Relaxed structures from a DFT study of CF2 adsorbed on hydroxylated wurtzite ZnO(10-10), with 3.0 terminal OH, 3.0 bridging OH and 3.0 H2O per nm²

They can include metastable forms and reference structures, such as a clean host or a free molecule. Learned potentials proposed many of the starting structures, and made any amorphous part.

A slab (CF2H32O80Zn64), relaxed in r2SCAN+rVV10 with the first 88 atoms held:
179
Lattice="12.9027 0 0 0 10.3924 0 0 0 31" pbc="T T F"
H 1.854 4.167 5.003
H 8.318 4.17 5.008
H 1.847 9.373 5
H 8.319 9.37 5.009
H 6.069 4.037 5.57
H 12.515 4.037 5.569
H 6.075 9.238 5.571
H 12.517 9.236 5.568
O 1.286 4.003 5.761
O 5.088 4.026 5.765
O 7.744 4.007 5.762
O 11.533 4.026 5.764
O 1.282 9.206 5.76
O 5.092 9.226 5.764
O 7.747 9.205 5.763
O 11.533 9.224 5.76
H 4.942 3.122 6.176
H 11.389 3.121 6.174
H 4.946 8.321 6.171
H 11.388 8.32 6.169
H 1.544 2.453 6.562
H 7.999 2.456 6.565
H 1.546 7.647 6.561
H 8.002 7.651 6.565
O 4.84 1.925 7.349
O 11.291 1.925 7.347
Zn 1.596 5.087 7.326
Zn 8.048 5.091 7.327
O 4.841 7.121 7.347
O 11.292 7.121 7.347
Zn 1.595 10.286 7.326
Zn 8.048 10.287 7.33
Zn 4.858 0.016 7.388
Zn 11.307 0.016 7.384
O 1.598 1.899 7.387
O 8.049 1.902 7.389
Zn 4.857 5.213 7.388
Zn 11.308 5.212 7.388
O 1.599 7.095 7.386
O 8.051 7.097 7.39
Zn 3.285 2.573 8.286
Zn 6.37 2.577 8.334
Zn 9.738 2.574 8.288
Zn 12.822 2.575 8.333
O 3.223 4.545 8.29
O 9.675 4.546 8.292
Zn 3.287 7.769 8.285
Zn 6.372 7.772 8.333
Zn 9.739 7.77 8.288
Zn 12.823 7.772 8.332
O 3.223 9.742 8.289
O 9.676 9.742 8.292
O 0.008 4.541 8.365
O 6.46 4.542 8.366
O 0.007 9.737 8.365
O 6.46 9.737 8.367
O 3.217 1.942 10.145
O 9.669 1.943 10.146
O 3.217 7.139 10.144
O 9.669 7.139 10.147
O 0 1.941 10.18
O 6.451 1.942 10.181
Zn 0.002 5.164 10.217
Zn 3.221 5.161 10.169
Zn 6.453 5.164 10.218
Zn 9.673 5.161 10.171
O 0 7.138 10.18
O 6.451 7.138 10.181
Zn 0.001 10.359 10.217
Zn 3.221 10.357 10.169
Zn 6.452 10.36 10.218
Zn 9.673 10.357 10.171
Zn 1.617 2.58 11.08
Zn 4.825 2.575 11.082
Zn 8.068 2.58 11.08
Zn 11.278 2.576 11.082
O 1.624 4.546 11.136
O 4.824 4.545 11.131
O 8.075 4.546 11.136
O 11.277 4.545 11.132
Zn 1.617 7.777 11.079
Zn 4.826 7.771 11.081
Zn 8.068 7.777 11.08
Zn 11.279 7.772 11.082
O 1.623 9.742 11.136
O 4.824 9.74 11.131
O 8.075 9.743 11.136
O 11.276 9.74 11.132
O 8.037 7.158 12.943
O 11.281 7.155 12.945
Zn 8.052 -0.001 12.986
O 1.61 1.96 12.954
O 4.832 1.956 12.956
O 8.044 1.964 12.952
O 11.296 1.957 12.953
Zn 1.619 5.176 13.001
Zn 4.832 5.186 12.989
Zn 8.053 5.19 12.981
Zn 11.296 5.182 12.983
O 1.623 7.153 12.958
O 4.835 7.162 12.973
Zn 1.623 10.383 12.995
Zn 4.824 10.376 12.988
Zn 11.297 10.382 12.982
Zn 9.655 7.795 13.842
Zn 0.005 2.586 13.911
Zn 3.216 2.61 13.89
Zn 6.439 2.573 13.912
Zn 9.67 2.578 13.865
O 9.667 4.548 13.88
O 3.235 4.583 13.937
O 6.453 4.551 13.917
O 12.897 4.557 13.907
Zn 3.222 7.747 13.934
Zn 6.45 7.791 13.909
Zn 12.901 7.77 13.864
O 0.006 9.747 13.918
O 3.222 9.722 13.925
O 6.448 9.766 13.932
O 9.67 9.763 13.9
Zn 9.745 0.019 15.743
O 3.228 1.961 15.725
O 9.662 1.981 15.724
Zn 9.745 5.186 15.709
O 9.642 7.147 15.681
O 12.879 7.134 15.731
Zn 3.306 0.013 15.759
Zn 6.382 0.003 15.793
Zn 12.832 0.021 15.769
O 6.444 1.977 15.799
O 12.884 1.971 15.782
Zn 0.037 5.122 15.81
Zn 6.391 5.193 15.757
O 3.197 7.153 15.845
O 6.472 7.165 15.78
Zn 3.197 5.133 15.854
Zn 1.554 7.756 16.638
Zn 11.242 7.848 16.558
Zn 4.809 2.647 16.703
Zn 11.276 2.65 16.694
O 1.606 4.516 16.72
O 8.075 4.53 16.686
O 4.854 4.566 16.748
O 11.278 4.572 16.716
Zn 4.854 7.839 16.701
O 1.611 9.73 16.679
O 4.838 9.74 16.75
O 8.072 9.713 16.691
O 11.281 9.741 16.711
Zn 8.071 2.522 16.759
Zn 1.622 2.604 16.756
Zn 8.087 7.699 16.77
H 8.166 5.083 17.505
H 1.656 10.315 17.495
H 8.124 10.264 17.516
H 11.251 5.64 17.686
H 4.944 5.636 17.784
H 4.726 0.566 17.932
H 11.185 0.56 17.913
O 11.22 6.577 18.192
O 1.908 1.396 18.266
O 8.384 1.44 18.324
O 4.557 1.467 18.332
O 11.033 1.462 18.317
O 5.044 6.557 18.269
O 8.559 6.656 18.322
H 3.564 1.462 18.488
H 10.049 1.471 18.506
H 10.275 6.649 18.516
H 12.745 6.954 18.563
O 0.831 7.169 18.583
H 1.721 5.306 18.714
H 4.353 6.602 18.941
H 1.34 1.538 19.028
H 7.82 1.605 19.083
H 7.982 6.777 19.081
C 1.48 6.195 19.309
F 2.635 6.769 19.773
F 0.738 5.87 20.384

A slab (CF2H32O80Zn64), relaxed in r2SCAN+rVV10 with the first 88 atoms held:
179
Lattice="12.9027 0 0 0 10.3924 0 0 0 31" pbc="T T F"
H 1.854 4.167 5.003
H 8.318 4.17 5.008
H 1.847 9.373 5
H 8.319 9.37 5.009
H 6.069 4.037 5.57
H 12.515 4.037 5.569
H 6.075 9.238 5.571
H 12.517 9.236 5.568
O 1.286 4.003 5.761
O 5.088 4.026 5.765
O 7.744 4.007 5.762
O 11.533 4.026 5.764
O 1.282 9.206 5.76
O 5.092 9.226 5.764
O 7.747 9.205 5.763
O 11.533 9.224 5.76
H 4.942 3.122 6.176
H 11.389 3.121 6.174
H 4.946 8.321 6.171
H 11.388 8.32 6.169
H 1.544 2.453 6.562
H 7.999 2.456 6.565
H 1.546 7.647 6.561
H 8.002 7.651 6.565
O 4.84 1.925 7.349
O 11.291 1.925 7.347
Zn 1.596 5.087 7.326
Zn 8.048 5.091 7.327
O 4.841 7.121 7.347
O 11.292 7.121 7.347
Zn 1.595 10.286 7.326
Zn 8.048 10.287 7.33
Zn 4.858 0.016 7.388
Zn 11.307 0.016 7.384
O 1.598 1.899 7.387
O 8.049 1.902 7.389
Zn 4.857 5.213 7.388
Zn 11.308 5.212 7.388
O 1.599 7.095 7.386
O 8.051 7.097 7.39
Zn 3.285 2.573 8.286
Zn 6.37 2.577 8.334
Zn 9.738 2.574 8.288
Zn 12.822 2.575 8.333
O 3.223 4.545 8.29
O 9.675 4.546 8.292
Zn 3.287 7.769 8.285
Zn 6.372 7.772 8.333
Zn 9.739 7.77 8.288
Zn 12.823 7.772 8.332
O 3.223 9.742 8.289
O 9.676 9.742 8.292
O 0.008 4.541 8.365
O 6.46 4.542 8.366
O 0.007 9.737 8.365
O 6.46 9.737 8.367
O 3.217 1.942 10.145
O 9.669 1.943 10.146
O 3.217 7.139 10.144
O 9.669 7.139 10.147
O 0 1.941 10.18
O 6.451 1.942 10.181
Zn 0.002 5.164 10.217
Zn 3.221 5.161 10.169
Zn 6.453 5.164 10.218
Zn 9.673 5.161 10.171
O 0 7.138 10.18
O 6.451 7.138 10.181
Zn 0.001 10.359 10.217
Zn 3.221 10.357 10.169
Zn 6.452 10.36 10.218
Zn 9.673 10.357 10.171
Zn 1.617 2.58 11.08
Zn 4.825 2.575 11.082
Zn 8.068 2.58 11.08
Zn 11.278 2.576 11.082
O 1.624 4.546 11.136
O 4.824 4.545 11.131
O 8.075 4.546 11.136
O 11.277 4.545 11.132
Zn 1.617 7.777 11.079
Zn 4.826 7.771 11.081
Zn 8.068 7.777 11.08
Zn 11.279 7.772 11.082
O 1.623 9.742 11.136
O 4.824 9.74 11.131
O 8.075 9.743 11.136
O 11.276 9.74 11.132
O 1.606 7.156 12.95
Zn 11.288 0.002 12.977
O 1.614 1.95 12.955
O 4.83 1.959 12.957
O 8.068 1.964 12.953
O 11.274 1.972 12.961
Zn 1.626 5.186 12.994
Zn 4.818 5.179 12.987
Zn 8.06 5.199 12.982
Zn 11.296 5.189 12.982
O 4.832 7.149 12.951
O 8.055 7.167 12.954
O 11.29 7.161 12.959
Zn 1.618 10.367 13.001
Zn 4.832 10.377 12.986
Zn 8.061 10.389 12.981
Zn 3.218 2.539 13.934
Zn 0.007 2.584 13.878
Zn 6.446 2.598 13.874
Zn 9.664 2.597 13.896
O 3.221 4.514 13.912
O 0.003 4.558 13.914
O 6.454 4.572 13.911
O 9.671 4.565 13.91
Zn 0.012 7.781 13.91
Zn 3.216 7.797 13.896
Zn 6.435 7.764 13.905
Zn 9.67 7.793 13.865
O 6.463 9.74 13.9
O 3.235 9.767 13.917
O 9.677 9.771 13.933
O 12.876 9.755 13.909
Zn 9.661 0.04 15.744
O 6.468 1.961 15.72
O 12.886 1.961 15.745
Zn 9.738 5.228 15.74
O 3.226 7.12 15.713
O 9.651 7.204 15.731
Zn 6.349 10.391 15.736
O 3.213 1.933 15.817
O 9.659 1.984 15.789
Zn 3.3 5.173 15.759
Zn 6.368 5.188 15.771
Zn 12.867 5.19 15.775
O 6.446 7.157 15.784
O 12.895 7.154 15.776
Zn 3.22 10.313 15.848
Zn 0.12 10.389 15.768
Zn 11.291 2.695 16.616
O 1.613 9.671 16.645
Zn 4.844 2.611 16.707
O 1.617 4.498 16.676
O 4.846 4.516 16.727
O 8.074 4.539 16.691
O 11.278 4.597 16.721
Zn 11.292 7.721 16.678
Zn 4.799 7.813 16.699
O 4.855 9.72 16.728
O 8.057 9.73 16.71
O 11.277 9.725 16.724
Zn 1.613 2.488 16.757
Zn 8.029 2.542 16.764
Zn 8.04 7.717 16.761
Zn 1.644 7.783 16.777
H 1.665 5.067 17.497
H 8.108 5.096 17.513
H 8 10.282 17.533
H 11.333 10.148 17.596
H 4.951 0.496 17.872
H 4.735 5.725 17.921
H 11.165 5.753 17.953
O 5.083 1.401 18.298
O 7.761 1.449 18.33
O 1.926 6.575 18.265
O 4.57 6.628 18.319
O 8.372 6.644 18.33
O 11.521 1.708 18.396
O 11.004 6.658 18.353
H 6.058 1.427 18.498
O 1.103 1.891 18.532
H 3.577 6.626 18.479
H 10.014 6.671 18.523
H 12.554 1.756 18.56
H 2.555 0.453 18.778
H 1.417 6.768 19.057
H 7.795 6.798 19.084
C 1.696 0.94 19.246
H 8.202 1.677 19.15
H 11.106 2.071 19.184
F 0.774 10.336 19.553
F 2.092 1.428 20.466

A slab (CF2H32O80Zn64), relaxed in r2SCAN+rVV10 with the first 88 atoms held:
179
Lattice="12.9027 0 0 0 10.3924 0 0 0 31" pbc="T T F"
H 1.854 4.167 5.003
H 8.318 4.17 5.008
H 1.847 9.373 5
H 8.319 9.37 5.009
H 6.069 4.037 5.57
H 12.515 4.037 5.569
H 6.075 9.238 5.571
H 12.517 9.236 5.568
O 1.286 4.003 5.761
O 5.088 4.026 5.765
O 7.744 4.007 5.762
O 11.533 4.026 5.764
O 1.282 9.206 5.76
O 5.092 9.226 5.764
O 7.747 9.205 5.763
O 11.533 9.224 5.76
H 4.942 3.122 6.176
H 11.389 3.121 6.174
H 4.946 8.321 6.171
H 11.388 8.32 6.169
H 1.544 2.453 6.562
H 7.999 2.456 6.565
H 1.546 7.647 6.561
H 8.002 7.651 6.565
O 4.84 1.925 7.349
O 11.291 1.925 7.347
Zn 1.596 5.087 7.326
Zn 8.048 5.091 7.327
O 4.841 7.121 7.347
O 11.292 7.121 7.347
Zn 1.595 10.286 7.326
Zn 8.048 10.287 7.33
Zn 4.858 0.016 7.388
Zn 11.307 0.016 7.384
O 1.598 1.899 7.387
O 8.049 1.902 7.389
Zn 4.857 5.213 7.388
Zn 11.308 5.212 7.388
O 1.599 7.095 7.386
O 8.051 7.097 7.39
Zn 3.285 2.573 8.286
Zn 6.37 2.577 8.334
Zn 9.738 2.574 8.288
Zn 12.822 2.575 8.333
O 3.223 4.545 8.29
O 9.675 4.546 8.292
Zn 3.287 7.769 8.285
Zn 6.372 7.772 8.333
Zn 9.739 7.77 8.288
Zn 12.823 7.772 8.332
O 3.223 9.742 8.289
O 9.676 9.742 8.292
O 0.008 4.541 8.365
O 6.46 4.542 8.366
O 0.007 9.737 8.365
O 6.46 9.737 8.367
O 3.217 1.942 10.145
O 9.669 1.943 10.146
O 3.217 7.139 10.144
O 9.669 7.139 10.147
O 0 1.941 10.18
O 6.451 1.942 10.181
Zn 0.002 5.164 10.217
Zn 3.221 5.161 10.169
Zn 6.453 5.164 10.218
Zn 9.673 5.161 10.171
O 0 7.138 10.18
O 6.451 7.138 10.181
Zn 0.001 10.359 10.217
Zn 3.221 10.357 10.169
Zn 6.452 10.36 10.218
Zn 9.673 10.357 10.171
Zn 1.617 2.58 11.08
Zn 4.825 2.575 11.082
Zn 8.068 2.58 11.08
Zn 11.278 2.576 11.082
O 1.624 4.546 11.136
O 4.824 4.545 11.131
O 8.075 4.546 11.136
O 11.277 4.545 11.132
Zn 1.617 7.777 11.079
Zn 4.826 7.771 11.081
Zn 8.068 7.777 11.08
Zn 11.279 7.772 11.082
O 1.623 9.742 11.136
O 4.824 9.74 11.131
O 8.075 9.743 11.136
O 11.276 9.74 11.132
O 1.597 1.967 12.957
O 4.843 1.961 12.957
O 8.055 1.963 12.953
O 11.292 1.956 12.956
Zn 1.609 5.188 12.991
Zn 4.845 5.186 12.982
Zn 8.063 5.191 12.988
Zn 11.291 5.183 12.985
O 1.599 7.158 12.951
O 4.843 7.158 12.955
O 8.048 7.16 12.952
O 11.292 7.155 12.956
Zn 1.605 10.39 12.987
Zn 4.84 10.381 12.983
Zn 8.059 10.387 12.989
Zn 11.289 10.377 12.984
Zn 3.22 2.585 13.876
Zn 6.454 2.584 13.91
Zn 9.672 2.58 13.889
Zn 12.891 2.579 13.918
O 0.001 4.555 13.924
O 3.227 4.556 13.899
O 6.456 4.561 13.927
O 9.673 4.553 13.902
Zn 3.217 7.786 13.869
Zn 6.449 7.776 13.916
Zn 9.667 7.777 13.878
Zn 12.899 7.775 13.912
O 0.003 9.753 13.927
O 3.218 9.76 13.907
O 6.45 9.754 13.926
O 9.671 9.751 13.904
O 3.216 1.954 15.732
O 9.674 1.961 15.737
Zn 3.321 5.216 15.737
O 9.656 7.147 15.722
O 3.218 7.178 15.72
Zn 9.746 10.389 15.749
O 6.451 1.962 15.782
O 12.892 1.958 15.798
Zn 6.393 5.196 15.786
Zn 9.752 5.181 15.751
Zn 12.825 5.182 15.785
O 6.444 7.169 15.795
O 12.892 7.156 15.787
Zn 3.296 10.382 15.754
Zn 6.386 10.383 15.783
Zn 12.819 10.382 15.783
O 1.64 4.538 16.641
Zn 1.621 2.546 16.703
Zn 4.828 2.646 16.683
O 4.84 4.548 16.726
O 8.069 4.511 16.694
O 11.282 4.533 16.731
Zn 4.819 7.837 16.712
Zn 11.259 7.814 16.7
O 1.611 9.702 16.698
O 8.067 9.708 16.69
O 11.278 9.722 16.727
O 4.831 9.751 16.745
Zn 8.075 2.506 16.76
Zn 11.277 2.626 16.76
Zn 1.613 7.677 16.755
Zn 8.074 7.704 16.765
H 1.677 5.043 17.495
H 8.122 5.068 17.518
H 1.624 10.184 17.549
H 8.109 10.271 17.512
H 4.755 0.527 17.874
H 11.142 0.498 17.905
H 4.738 5.749 17.926
H 11.191 5.729 17.926
O 4.679 1.438 18.31
O 8.342 1.404 18.318
O 10.995 1.396 18.331
O 1.948 6.622 18.321
O 8.378 6.612 18.322
O 11.037 6.636 18.323
O 4.584 6.653 18.327
O 1.819 1.515 18.377
H 10.012 1.413 18.52
H 10.056 6.642 18.519
H 3.599 6.656 18.52
H 3.753 1.492 18.621
F 0.459 3.178 18.985
H 7.757 1.562 19.064
H 1.367 6.731 19.078
H 7.811 6.772 19.081
C 1.247 2.091 19.41
H 0.598 1.463 20.025
F 2.188 2.667 20.244
